Relaxed point defects in CaPb7 (P4/mmm)

Each is one defect in a periodic cell, named by the atoms that it adds and removes. Nearby atoms may have rearranged, and its site needn't be the most stable one. Unless it was free, the lattice is the bulk crystal's, which may come from another functional.

One Ca vacancy (Ca5Pb42), relaxed in r2SCAN:
47
Lattice="-4.949 9.898 0 0 -4.949 -9.9963 -14.847 -9.898 -19.9926" pbc="T T T"
Pb -14.843 -12.431 -27.572
Pb -14.841 -9.927 -24.995
Pb -14.872 -4.976 -24.969
Pb -17.325 -2.48 -24.99
Pb -17.331 -4.937 -22.454
Pb -12.366 -4.946 -22.473
Pb -14.855 -2.483 -22.487
Pb -12.45 -9.886 -22.376
Pb -14.856 -7.471 -22.405
Ca -9.865 -9.891 -19.996
Pb -12.404 -7.473 -19.998
Ca -14.828 -4.941 -19.989
Pb -12.368 -2.48 -19.993
Pb -17.357 -2.435 -19.993
Pb -17.374 -0.013 -17.577
Pb -9.909 -7.42 -17.487
Pb -12.371 -4.974 -17.503
Pb -14.856 -2.473 -17.5
Pb -9.899 -2.49 -17.489
Pb -12.383 -0.016 -17.467
Pb -9.861 0.003 -15.069
Pb -7.423 -7.423 -14.994
Pb -12.394 -2.483 -14.965
Pb -7.402 -2.466 -15.024
Pb -9.935 -4.952 -14.92
Pb -7.413 -4.933 -12.522
Pb -9.897 -2.459 -12.5
Pb -4.94 -2.476 -12.489
Pb -7.425 0.025 -12.486
Pb -9.887 2.471 -12.502
Pb -2.422 -4.936 -12.412
Pb -7.428 -2.469 -9.996
Pb -2.439 -2.514 -9.996
Ca -9.898 0 -9.996
Ca -4.968 -0.008 -10
Pb -7.392 2.525 -9.991
Ca -9.931 4.942 -9.993
Pb -4.94 2.522 -7.584
Pb -7.346 4.937 -7.613
Pb -4.941 -2.466 -7.502
Pb -7.43 -0.002 -7.515
Pb -2.465 -0.012 -7.535
Pb -2.471 -2.469 -4.999
Pb -4.924 0.027 -5.02
Pb -2.474 2.474 -4.998
Pb -4.955 4.978 -4.994
Pb -4.953 7.482 -2.417

One Pb vacancy (Ca6Pb41), relaxed in r2SCAN:
47
Lattice="-4.949 9.898 0 0 -4.949 -9.9963 -14.847 -9.898 -19.9926" pbc="T T T"
Pb -14.848 -12.424 -27.497
Pb -17.399 -4.932 -27.479
Pb -14.889 -9.852 -24.996
Pb -14.895 -4.918 -25.006
Pb -17.464 -2.518 -25.002
Pb -12.376 -9.902 -22.498
Pb -14.87 -7.392 -22.522
Pb -17.393 -4.929 -22.538
Pb -14.866 -2.48 -22.483
Pb -12.38 -7.426 -20.02
Ca -14.894 -4.957 -19.995
Pb -17.325 -2.465 -19.974
Pb -12.372 -2.474 -19.993
Ca -14.87 0.001 -19.974
Pb -9.915 -7.411 -17.495
Pb -12.394 -4.956 -17.515
Pb -7.42 -4.945 -17.487
Pb -14.874 -2.454 -17.49
Pb -9.879 -2.469 -17.503
Pb -12.372 -0.01 -17.498
Pb -9.898 -4.949 -14.994
Pb -12.376 -2.478 -15.011
Pb -7.281 -2.431 -14.983
Pb -9.85 -0.031 -14.979
Pb -12.369 2.478 -14.978
Pb -7.402 -4.942 -12.474
Pb -9.881 -2.487 -12.494
Pb -4.947 -2.423 -12.488
Pb -12.373 0.01 -12.49
Pb -7.345 -0.017 -12.506
Pb -9.871 2.454 -12.499
Ca -4.902 -4.941 -9.994
Pb -7.416 -2.472 -9.969
Pb -2.474 -2.474 -9.996
Ca -9.875 -0.001 -10.015
Pb -7.42 2.465 -10.015
Ca -4.922 0.028 -9.935
Pb -4.926 -2.506 -7.467
Pb -2.466 -0.019 -7.464
Pb -7.352 4.929 -7.451
Pb -4.943 2.531 -7.447
Pb -4.907 -0.046 -4.993
Pb -2.622 2.588 -4.987
Pb -7.276 7.31 -5.009
Pb -2.483 0.019 -2.532
Pb -4.955 7.367 -2.55
Ca -0.027 -0.028 -0.061
